Relaxed point defects in WSe2 (P63/mmc)

Each is one defect in a periodic cell, named by the atoms that it adds and removes. Nearby atoms may have rearranged, and its site needn't be the most stable one. Unless it was free, the lattice is the bulk crystal's, which may come from another functional.

Bi in place of one Se atom (BiSe75W38, charge -1), relaxed in r2SCAN+rVV10:
114
Lattice="-11.5492 -8.5731 0 -13.1991 5.7154 0 -6.5995 0 -13.1494" pbc="T T T"
Se -16.5 -7.622 -11.528
Se -24.749 -4.765 -11.527
Se -21.452 -4.762 -11.53
Se -18.15 -4.764 -11.528
Se -14.847 -4.762 -11.529
Se -26.396 -1.907 -11.528
Se -23.099 -1.906 -11.525
Se -19.801 -1.903 -11.527
Se -16.499 -1.902 -11.528
Se -13.2 -1.905 -11.525
Se -9.903 -1.908 -11.527
Se -24.749 0.951 -11.524
Se -21.45 0.951 -11.524
Se -18.149 0.951 -11.525
Se -14.849 0.952 -11.527
Se -11.554 0.951 -11.529
Se -8.25 0.951 -11.528
Se -19.8 3.806 -11.53
Se -16.497 3.806 -11.528
W -18.148 -6.668 -9.861
W -14.844 -6.666 -9.867
W -26.398 -3.81 -9.861
W -23.1 -3.81 -9.86
W -19.803 -3.807 -9.867
W -16.495 -3.806 -9.867
W -13.198 -3.809 -9.859
W -24.747 -0.952 -9.858
W -21.449 -0.952 -9.858
W -18.149 -0.953 -9.859
W -14.849 -0.951 -9.859
W -11.549 -0.952 -9.86
W -8.25 -0.958 -9.866
W -23.099 1.905 -9.858
W -19.799 1.903 -9.859
W -16.498 1.904 -9.859
W -13.2 1.906 -9.86
W -9.904 1.907 -9.868
W -18.148 4.757 -9.867
Se -16.489 -7.628 -8.208
Se -21.45 -4.763 -8.196
Se -18.149 -4.752 -8.208
Se -14.849 -4.763 -8.196
Se -11.55 -4.763 -8.192
Se -26.399 -1.906 -8.195
Se -23.099 -1.907 -8.192
Se -19.8 -1.907 -8.194
Se -16.499 -1.906 -8.194
Se -13.199 -1.905 -8.193
Se -9.9 -1.906 -8.194
Se -8.26 0.946 -8.208
Se -21.449 0.951 -8.192
Se -18.149 0.951 -8.193
Se -14.849 0.952 -8.192
Se -11.55 0.953 -8.195
Se -19.799 3.808 -8.196
Se -16.5 3.809 -8.195
Se -13.2 3.81 -8.193
Bi -18.149 -6.667 -5.289
Se -14.842 -6.667 -4.91
Se -11.55 -6.666 -4.912
Se -23.105 -3.807 -4.911
Se -19.805 -3.804 -4.909
Se -16.494 -3.804 -4.909
Se -13.193 -3.807 -4.912
Se -9.897 -3.811 -4.912
Se -21.449 -0.956 -4.911
Se -18.148 -0.959 -4.906
Se -14.846 -0.953 -4.91
Se -8.252 -0.961 -4.908
Se -4.948 -0.963 -4.909
Se -11.545 -0.95 -4.907
Se -19.799 1.897 -4.91
Se -16.5 1.902 -4.91
Se -13.201 1.907 -4.91
Se -9.908 1.907 -4.908
Se -14.855 4.765 -4.907
W -13.193 -7.619 -3.24
W -21.461 -4.757 -3.246
W -14.838 -4.757 -3.247
W -11.545 -4.763 -3.247
W -8.252 -4.769 -3.245
W -18.149 -4.735 -3.242
W -23.103 -1.903 -3.246
W -19.804 -1.903 -3.239
W -16.492 -1.901 -3.239
W -13.195 -1.904 -3.245
W -9.902 -1.914 -3.24
W -6.601 -1.92 -3.246
W -18.149 0.945 -3.245
W -8.279 0.934 -3.24
W -4.925 0.936 -3.242
W -14.85 0.951 -3.246
W -11.559 0.954 -3.239
W -16.498 3.8 -3.239
W -13.206 3.813 -3.245
Se -14.841 -6.66 -1.579
Se -11.547 -6.664 -1.58
Se -23.105 -3.807 -1.581
Se -19.811 -3.809 -1.577
Se -16.487 -3.808 -1.579
Se -13.194 -3.808 -1.582
Se -9.898 -3.815 -1.579
Se -6.6 -3.817 -1.581
Se -21.453 -0.953 -1.579
Se -18.148 -0.955 -1.579
Se -14.842 -0.951 -1.58
Se -11.548 -0.952 -1.579
Se -8.247 -0.966 -1.576
Se -4.954 -0.966 -1.577
Se -16.5 1.899 -1.58
Se -13.204 1.909 -1.58
Se -9.909 1.913 -1.577
Se -6.6 1.904 -1.63
Se -14.851 4.764 -1.579

Bi in place of one Se atom (BiSe75W38, atomic moments summing to 0.9 μB), loosely relaxed in r2SCAN+rVV10:
114
Lattice="-11.5492 -8.5731 0 -13.1991 5.7154 0 -6.5995 0 -13.1494" pbc="T T T"
Se -16.499 -7.624 -11.533
Se -24.75 -4.765 -11.529
Se -21.454 -4.762 -11.534
Se -18.15 -4.764 -11.534
Se -14.846 -4.762 -11.536
Se -26.395 -1.908 -11.532
Se -23.1 -1.906 -11.527
Se -19.801 -1.903 -11.531
Se -16.499 -1.903 -11.532
Se -13.201 -1.906 -11.529
Se -9.904 -1.911 -11.533
Se -21.45 0.95 -11.528
Se -18.149 0.95 -11.528
Se -11.556 0.95 -11.533
Se -8.252 0.949 -11.533
Se -24.749 0.95 -11.529
Se -14.85 0.951 -11.528
Se -19.8 3.803 -11.536
Se -16.497 3.805 -11.531
W -18.149 -6.669 -9.87
W -14.843 -6.664 -9.874
W -26.4 -3.811 -9.864
W -23.101 -3.81 -9.864
W -19.805 -3.807 -9.873
W -16.493 -3.808 -9.874
W -13.197 -3.81 -9.865
W -24.748 -0.953 -9.863
W -21.449 -0.953 -9.863
W -18.149 -0.954 -9.864
W -14.848 -0.953 -9.863
W -11.549 -0.953 -9.866
W -8.251 -0.962 -9.875
W -23.099 1.903 -9.864
W -19.799 1.901 -9.865
W -16.499 1.903 -9.863
W -13.201 1.905 -9.864
W -9.907 1.907 -9.875
W -18.15 4.754 -9.873
Se -16.489 -7.629 -8.221
Se -21.451 -4.764 -8.203
Se -18.15 -4.751 -8.22
Se -14.848 -4.763 -8.203
Se -11.55 -4.764 -8.197
Se -26.399 -1.905 -8.201
Se -23.099 -1.907 -8.197
Se -19.8 -1.908 -8.2
Se -16.498 -1.907 -8.201
Se -13.199 -1.906 -8.199
Se -9.9 -1.908 -8.202
Se -18.15 0.949 -8.198
Se -8.264 0.943 -8.223
Se -21.449 0.95 -8.197
Se -14.85 0.951 -8.197
Se -11.551 0.952 -8.201
Se -19.8 3.806 -8.203
Se -16.501 3.807 -8.2
Se -13.202 3.81 -8.198
Bi -18.17 -6.678 -5.356
Se -14.846 -6.654 -4.9
Se -11.544 -6.671 -4.912
Se -23.09 -3.816 -4.91
Se -19.773 -3.839 -4.892
Se -16.479 -3.809 -4.906
Se -13.196 -3.812 -4.903
Se -9.895 -3.816 -4.912
Se -21.437 -0.964 -4.915
Se -18.141 -0.956 -4.909
Se -11.55 -0.957 -4.907
Se -8.265 -0.964 -4.915
Se -14.845 -0.948 -4.911
Se -4.964 -0.926 -4.89
Se -19.796 1.906 -4.91
Se -16.501 1.913 -4.915
Se -13.199 1.907 -4.912
Se -9.908 1.892 -4.912
Se -14.85 4.768 -4.908
W -13.193 -7.616 -3.24
W -21.449 -4.786 -3.243
W -18.088 -4.775 -3.213
W -14.849 -4.761 -3.233
W -11.542 -4.769 -3.245
W -8.247 -4.773 -3.249
W -23.09 -1.908 -3.25
W -19.789 -1.914 -3.245
W -16.487 -1.904 -3.24
W -13.199 -1.903 -3.243
W -9.907 -1.917 -3.238
W -6.623 -1.901 -3.243
W -11.557 0.946 -3.239
W -8.267 0.929 -3.236
W -18.145 0.952 -3.25
W -14.851 0.958 -3.248
W -4.941 0.998 -3.208
W -16.502 3.815 -3.243
W -13.199 3.811 -3.248
Se -14.831 -6.664 -1.558
Se -11.536 -6.672 -1.58
Se -23.092 -3.815 -1.586
Se -19.787 -3.824 -1.582
Se -16.481 -3.796 -1.553
Se -13.187 -3.808 -1.579
Se -9.893 -3.82 -1.579
Se -6.597 -3.812 -1.587
Se -21.439 -0.961 -1.584
Se -18.145 -0.952 -1.583
Se -11.55 -0.956 -1.576
Se -8.257 -0.968 -1.565
Se -14.842 -0.942 -1.578
Se -4.956 -0.945 -1.58
Se -16.5 1.91 -1.582
Se -13.202 1.909 -1.582
Se -9.909 1.901 -1.57
Se -6.612 1.899 -1.577
Se -14.848 4.763 -1.582

Sn in place of one Se atom (Se75SnW38, charge -2), relaxed in r2SCAN+rVV10:
114
Lattice="-11.5492 -8.5731 0 -13.1991 5.7154 0 -6.5995 0 -13.1494" pbc="T T T"
Se -16.503 -7.62 -11.522
Se -24.75 -4.763 -11.52
Se -21.45 -4.763 -11.52
Se -18.15 -4.766 -11.522
Se -14.849 -4.761 -11.52
Se -26.399 -1.905 -11.519
Se -23.1 -1.905 -11.518
Se -19.8 -1.906 -11.518
Se -16.499 -1.904 -11.52
Se -13.2 -1.903 -11.518
Se -9.9 -1.905 -11.519
Se -24.749 0.953 -11.518
Se -21.45 0.952 -11.517
Se -18.149 0.951 -11.518
Se -14.849 0.953 -11.519
Se -11.55 0.954 -11.52
Se -8.247 0.954 -11.522
Se -19.8 3.809 -11.52
Se -16.5 3.809 -11.52
W -14.85 -6.666 -9.857
W -26.399 -3.809 -9.853
W -23.1 -3.809 -9.854
W -19.798 -3.811 -9.856
W -16.5 -3.809 -9.857
W -13.197 -3.808 -9.853
W -24.748 -0.951 -9.851
W -21.449 -0.952 -9.851
W -18.149 -0.953 -9.851
W -14.849 -0.951 -9.852
W -11.548 -0.95 -9.852
W -8.249 -0.949 -9.856
W -23.098 1.906 -9.851
W -19.798 1.904 -9.853
W -16.499 1.906 -9.852
W -13.199 1.907 -9.852
W -9.897 1.906 -9.857
W -18.149 4.764 -9.857
W -18.148 -6.667 -9.846
Se -16.5 -7.62 -8.179
Se -21.45 -4.762 -8.185
Se -18.149 -4.763 -8.178
Se -14.85 -4.761 -8.186
Se -11.55 -4.761 -8.184
Se -26.402 -1.904 -8.185
Se -23.1 -1.906 -8.184
Se -19.798 -1.908 -8.184
Se -16.5 -1.907 -8.185
Se -13.199 -1.904 -8.185
Se -9.898 -1.903 -8.185
Se -21.448 0.952 -8.184
Se -18.149 0.951 -8.185
Se -14.849 0.953 -8.185
Se -11.547 0.955 -8.185
Se -8.248 0.954 -8.177
Se -19.799 3.81 -8.186
Se -16.501 3.812 -8.186
Se -13.201 3.812 -8.185
Sn -18.152 -6.666 -5.308
Se -14.868 -6.667 -4.944
Se -11.557 -6.664 -4.949
Se -23.104 -3.809 -4.944
Se -19.794 -3.826 -4.944
Se -16.509 -3.825 -4.943
Se -13.196 -3.807 -4.946
Se -9.893 -3.807 -4.949
Se -21.449 -0.962 -4.947
Se -18.149 -0.967 -4.94
Se -14.847 -0.957 -4.946
Se -11.539 -0.946 -4.941
Se -8.242 -0.94 -4.943
Se -4.96 -0.943 -4.944
Se -19.799 1.899 -4.944
Se -16.505 1.904 -4.946
Se -13.199 1.909 -4.946
Se -9.886 1.906 -4.941
Se -14.863 4.769 -4.942
W -13.199 -7.614 -3.277
W -21.461 -4.759 -3.279
W -18.15 -4.751 -3.264
W -14.841 -4.756 -3.281
W -11.544 -4.76 -3.284
W -8.251 -4.772 -3.283
W -23.108 -1.903 -3.283
W -19.806 -1.91 -3.275
W -16.491 -1.906 -3.275
W -13.192 -1.902 -3.282
W -9.897 -1.912 -3.276
W -6.602 -1.917 -3.28
W -18.151 0.941 -3.283
W -8.265 0.943 -3.265
W -4.941 0.944 -3.268
W -14.851 0.951 -3.284
W -11.556 0.958 -3.275
W -16.505 3.802 -3.276
W -13.21 3.816 -3.283
Se -14.844 -6.656 -1.612
Se -11.551 -6.662 -1.618
Se -23.109 -3.807 -1.617
Se -19.815 -3.811 -1.608
Se -16.486 -3.808 -1.61
Se -13.193 -3.807 -1.618
Se -9.895 -3.813 -1.616
Se -6.601 -3.819 -1.618
Se -21.454 -0.957 -1.617
Se -18.149 -0.96 -1.617
Se -14.841 -0.951 -1.618
Se -8.246 -0.966 -1.608
Se -4.957 -0.967 -1.61
Se -11.544 -0.949 -1.617
Se -16.502 1.898 -1.618
Se -13.205 1.911 -1.618
Se -9.91 1.915 -1.608
Se -6.601 1.903 -1.641
Se -14.857 4.767 -1.617

Sn in place of one Se atom (Se75SnW38, atomic moments summing to 1.7 μB), relaxed in r2SCAN+rVV10:
114
Lattice="-11.5492 -8.5731 0 -13.1991 5.7154 0 -6.5995 0 -13.1494" pbc="T T T"
Se -16.5 -7.624 -11.534
Se -24.751 -4.765 -11.524
Se -21.454 -4.763 -11.533
Se -18.15 -4.765 -11.534
Se -14.846 -4.762 -11.534
Se -26.396 -1.908 -11.529
Se -23.1 -1.906 -11.526
Se -19.801 -1.904 -11.53
Se -16.498 -1.904 -11.529
Se -13.2 -1.906 -11.525
Se -9.903 -1.91 -11.529
Se -24.748 0.95 -11.527
Se -21.451 0.949 -11.527
Se -18.149 0.949 -11.526
Se -14.85 0.95 -11.523
Se -11.554 0.95 -11.527
Se -8.251 0.95 -11.533
Se -19.8 3.803 -11.534
Se -16.498 3.804 -11.528
W -18.149 -6.669 -9.868
W -14.845 -6.665 -9.874
W -26.401 -3.811 -9.861
W -23.101 -3.81 -9.862
W -19.804 -3.81 -9.873
W -16.494 -3.809 -9.874
W -13.196 -3.81 -9.863
W -24.748 -0.953 -9.861
W -21.449 -0.954 -9.861
W -18.149 -0.956 -9.862
W -14.848 -0.954 -9.859
W -11.548 -0.953 -9.861
W -8.249 -0.96 -9.872
W -23.098 1.902 -9.861
W -19.799 1.9 -9.863
W -16.5 1.902 -9.86
W -13.2 1.905 -9.859
W -9.904 1.907 -9.872
W -18.15 4.755 -9.873
Se -16.492 -7.628 -8.215
Se -21.451 -4.763 -8.201
Se -18.15 -4.755 -8.215
Se -14.848 -4.764 -8.201
Se -11.55 -4.764 -8.195
Se -26.401 -1.905 -8.198
Se -23.1 -1.907 -8.195
Se -19.8 -1.91 -8.199
Se -16.499 -1.91 -8.198
Se -13.198 -1.908 -8.195
Se -9.898 -1.908 -8.198
Se -21.449 0.949 -8.195
Se -18.151 0.947 -8.196
Se -8.257 0.946 -8.214
Se -14.85 0.95 -8.194
Se -11.549 0.952 -8.198
Se -19.8 3.804 -8.201
Se -16.502 3.808 -8.198
Se -13.202 3.81 -8.195
Sn -18.152 -6.666 -5.448
Se -14.889 -6.662 -4.9
Se -11.552 -6.662 -4.924
Se -23.079 -3.812 -4.913
Se -19.773 -3.839 -4.901
Se -16.52 -3.838 -4.902
Se -13.21 -3.811 -4.915
Se -9.893 -3.796 -4.923
Se -21.438 -0.951 -4.922
Se -14.851 -0.951 -4.925
Se -18.146 -0.947 -4.919
Se -11.541 -0.945 -4.919
Se -8.226 -0.911 -4.901
Se -4.966 -0.91 -4.901
Se -19.795 1.929 -4.913
Se -16.498 1.923 -4.924
Se -13.186 1.912 -4.925
Se -9.853 1.912 -4.9
Se -14.847 4.773 -4.919
W -13.202 -7.613 -3.252
W -11.545 -4.758 -3.261
W -8.248 -4.757 -3.26
W -23.095 -1.897 -3.26
W -19.791 -1.907 -3.251
W -16.499 -1.904 -3.252
W -13.2 -1.899 -3.26
W -9.892 -1.894 -3.25
W -18.143 0.962 -3.259
W -14.845 0.96 -3.264
W -11.539 0.958 -3.252
W -16.5 3.825 -3.251
W -13.194 3.814 -3.259
W -21.427 -4.767 -3.238
W -18.145 -4.793 -3.192
W -14.863 -4.764 -3.241
W -6.596 -1.879 -3.238
W -8.212 0.976 -3.192
W -4.981 0.977 -3.193
Se -14.84 -6.662 -1.566
Se -11.544 -6.66 -1.595
Se -23.094 -3.803 -1.594
Se -19.794 -3.798 -1.562
Se -16.494 -3.796 -1.564
Se -13.196 -3.803 -1.596
Se -9.896 -3.804 -1.594
Se -6.596 -3.803 -1.594
Se -21.444 -0.945 -1.595
Se -18.144 -0.943 -1.593
Se -14.845 -0.942 -1.596
Se -11.547 -0.947 -1.594
Se -8.251 -0.948 -1.563
Se -4.94 -0.947 -1.563
Se -16.492 1.913 -1.596
Se -13.196 1.911 -1.596
Se -9.9 1.908 -1.565
Se -14.842 4.771 -1.593
Se -6.596 1.913 -1.518

Sn in place of one Se atom (Se75SnW38, charge -1, atomic moments summing to 0.8 μB), loosely relaxed in r2SCAN+rVV10:
114
Lattice="-11.5492 -8.5731 0 -13.1991 5.7154 0 -6.5995 0 -13.1494" pbc="T T T"
Se -16.502 -7.623 -11.533
Se -24.751 -4.765 -11.528
Se -21.452 -4.763 -11.531
Se -18.151 -4.766 -11.533
Se -14.848 -4.763 -11.533
Se -26.397 -1.908 -11.53
Se -23.1 -1.906 -11.526
Se -19.8 -1.905 -11.528
Se -16.5 -1.905 -11.529
Se -13.201 -1.906 -11.528
Se -9.903 -1.909 -11.531
Se -21.45 0.949 -11.527
Se -18.149 0.949 -11.526
Se -24.75 0.95 -11.528
Se -14.851 0.951 -11.526
Se -11.554 0.951 -11.531
Se -8.25 0.95 -11.534
Se -19.8 3.805 -11.533
Se -16.499 3.806 -11.529
W -18.15 -6.67 -9.863
W -14.848 -6.666 -9.872
W -26.4 -3.811 -9.862
W -23.101 -3.81 -9.863
W -19.801 -3.811 -9.869
W -16.497 -3.811 -9.871
W -13.198 -3.81 -9.864
W -24.748 -0.953 -9.861
W -21.449 -0.954 -9.86
W -18.149 -0.955 -9.861
W -14.85 -0.953 -9.861
W -11.55 -0.953 -9.863
W -8.25 -0.957 -9.872
W -23.099 1.903 -9.862
W -19.799 1.901 -9.863
W -16.5 1.903 -9.86
W -13.2 1.905 -9.861
W -9.902 1.905 -9.871
W -18.15 4.759 -9.871
Se -16.497 -7.624 -8.205
Se -21.451 -4.765 -8.199
Se -18.149 -4.762 -8.203
Se -14.849 -4.764 -8.2
Se -11.551 -4.763 -8.196
Se -26.402 -1.905 -8.198
Se -23.1 -1.908 -8.194
Se -19.799 -1.911 -8.196
Se -16.5 -1.91 -8.197
Se -13.199 -1.907 -8.196
Se -9.899 -1.906 -8.199
Se -18.15 0.949 -8.195
Se -8.256 0.947 -8.206
Se -21.449 0.95 -8.195
Se -14.85 0.951 -8.194
Se -11.549 0.952 -8.199
Se -19.8 3.807 -8.2
Se -16.502 3.81 -8.197
Se -13.201 3.81 -8.195
Sn -18.182 -6.689 -5.377
Se -11.549 -6.669 -4.941
Se -14.865 -6.649 -4.931
Se -19.764 -3.861 -4.915
Se -23.09 -3.818 -4.936
Se -16.491 -3.835 -4.931
Se -13.196 -3.81 -4.933
Se -9.892 -3.811 -4.941
Se -21.437 -0.969 -4.943
Se -18.145 -0.964 -4.938
Se -14.849 -0.953 -4.94
Se -11.546 -0.952 -4.933
Se -8.256 -0.936 -4.935
Se -4.973 -0.901 -4.916
Se -19.799 1.912 -4.937
Se -16.507 1.918 -4.944
Se -13.199 1.909 -4.94
Se -9.89 1.892 -4.935
Se -14.857 4.772 -4.937
W -13.199 -7.611 -3.27
W -21.452 -4.789 -3.267
W -14.842 -4.76 -3.259
W -11.541 -4.766 -3.276
W -8.247 -4.775 -3.279
W -23.095 -1.907 -3.28
W -19.791 -1.922 -3.274
W -16.49 -1.91 -3.271
W -13.199 -1.902 -3.273
W -9.902 -1.913 -3.266
W -6.62 -1.898 -3.269
W -18.147 0.95 -3.281
W -14.857 0.958 -3.28
W -11.558 0.951 -3.266
W -16.508 3.82 -3.273
W -13.204 3.814 -3.278
W -18.09 -4.796 -3.231
W -8.269 0.942 -3.239
W -4.947 1.016 -3.233
Se -14.831 -6.658 -1.582
Se -11.539 -6.669 -1.612
Se -23.097 -3.813 -1.614
Se -19.791 -3.828 -1.606
Se -16.48 -3.799 -1.582
Se -13.184 -3.805 -1.606
Se -9.891 -3.819 -1.61
Se -6.599 -3.811 -1.618
Se -21.441 -0.964 -1.615
Se -18.148 -0.956 -1.616
Se -11.549 -0.954 -1.607
Se -8.257 -0.969 -1.59
Se -14.845 -0.943 -1.611
Se -4.96 -0.941 -1.606
Se -16.505 1.911 -1.615
Se -13.208 1.911 -1.613
Se -9.919 1.905 -1.589
Se -6.612 1.896 -1.582
Se -14.854 4.767 -1.613

Sn in place of one Se atom (Se75SnW38, charge +1, atomic moments summing to 0.8 μB), relaxed in r2SCAN+rVV10:
114
Lattice="-11.5492 -8.5731 0 -13.1991 5.7154 0 -6.5995 0 -13.1494" pbc="T T T"
Se -16.499 -7.62 -11.541
Se -24.752 -4.758 -11.524
Se -21.458 -4.757 -11.541
Se -18.15 -4.756 -11.545
Se -14.842 -4.756 -11.541
Se -26.394 -1.902 -11.532
Se -23.101 -1.899 -11.529
Se -19.802 -1.895 -11.539
Se -16.496 -1.895 -11.536
Se -13.198 -1.901 -11.525
Se -9.903 -1.906 -11.531
Se -24.747 0.956 -11.529
Se -21.451 0.955 -11.532
Se -18.148 0.955 -11.531
Se -14.849 0.956 -11.524
Se -11.555 0.955 -11.528
Se -8.253 0.954 -11.54
Se -19.8 3.805 -11.543
Se -16.497 3.809 -11.532
W -18.15 -6.663 -9.882
W -14.845 -6.658 -9.88
W -26.403 -3.805 -9.864
W -23.101 -3.804 -9.867
W -19.809 -3.802 -9.885
W -16.491 -3.803 -9.884
W -13.197 -3.807 -9.866
W -18.149 -0.951 -9.871
W -8.246 -0.959 -9.88
W -24.749 -0.947 -9.864
W -21.45 -0.949 -9.868
W -14.848 -0.949 -9.863
W -11.547 -0.948 -9.863
W -23.098 1.907 -9.865
W -19.8 1.905 -9.87
W -16.5 1.907 -9.864
W -13.201 1.91 -9.862
W -9.906 1.916 -9.878
W -18.154 4.756 -9.881
Se -16.494 -7.622 -8.231
Se -21.45 -4.755 -8.209
Se -14.85 -4.757 -8.208
Se -11.549 -4.758 -8.2
Se -18.15 -4.741 -8.236
Se -26.403 -1.897 -8.204
Se -23.099 -1.901 -8.202
Se -19.8 -1.905 -8.21
Se -16.5 -1.906 -8.208
Se -13.197 -1.902 -8.201
Se -9.895 -1.902 -8.204
Se -21.447 0.953 -8.203
Se -18.151 0.951 -8.204
Se -14.85 0.956 -8.199
Se -11.546 0.96 -8.202
Se -8.255 0.951 -8.23
Se -19.799 3.807 -8.209
Se -16.505 3.814 -8.205
Se -13.202 3.818 -8.201
Sn -18.172 -6.667 -5.571
Se -14.98 -6.707 -4.894
Se -11.595 -6.699 -4.946
Se -23.099 -3.85 -4.931
Se -19.8 -3.862 -4.918
Se -16.57 -3.874 -4.915
Se -13.254 -3.852 -4.933
Se -9.925 -3.831 -4.943
Se -21.472 -0.984 -4.939
Se -18.177 -0.978 -4.934
Se -14.882 -0.988 -4.946
Se -11.564 -0.98 -4.943
Se -5.011 -0.959 -4.916
Se -8.229 -0.947 -4.913
Se -19.825 1.896 -4.924
Se -16.524 1.886 -4.943
Se -13.2 1.876 -4.95
Se -9.821 1.877 -4.899
Se -14.879 4.735 -4.942
W -13.247 -7.652 -3.277
W -21.433 -4.792 -3.252
W -14.918 -4.797 -3.256
W -11.583 -4.793 -3.285
W -8.28 -4.79 -3.278
W -23.13 -1.931 -3.283
W -19.822 -1.934 -3.265
W -16.532 -1.936 -3.269
W -13.229 -1.934 -3.285
W -9.914 -1.926 -3.273
W -18.17 0.929 -3.276
W -14.864 0.925 -3.29
W -11.549 0.924 -3.279
W -16.53 3.788 -3.271
W -13.219 3.778 -3.285
W -18.194 -4.812 -3.189
W -6.621 -1.91 -3.241
W -8.147 0.93 -3.187
W -5.09 0.905 -3.184
Se -14.896 -6.709 -1.594
Se -11.587 -6.698 -1.622
Se -23.123 -3.838 -1.618
Se -19.828 -3.814 -1.561
Se -16.529 -3.819 -1.57
Se -13.233 -3.839 -1.622
Se -9.933 -3.84 -1.617
Se -6.626 -3.848 -1.607
Se -21.485 -0.978 -1.614
Se -18.173 -0.973 -1.608
Se -14.872 -0.975 -1.621
Se -11.575 -0.979 -1.621
Se -8.285 -0.977 -1.571
Se -4.957 -0.987 -1.563
Se -16.51 1.874 -1.617
Se -13.21 1.873 -1.623
Se -9.898 1.862 -1.595
Se -14.868 4.735 -1.619
Se -6.618 1.904 -1.477
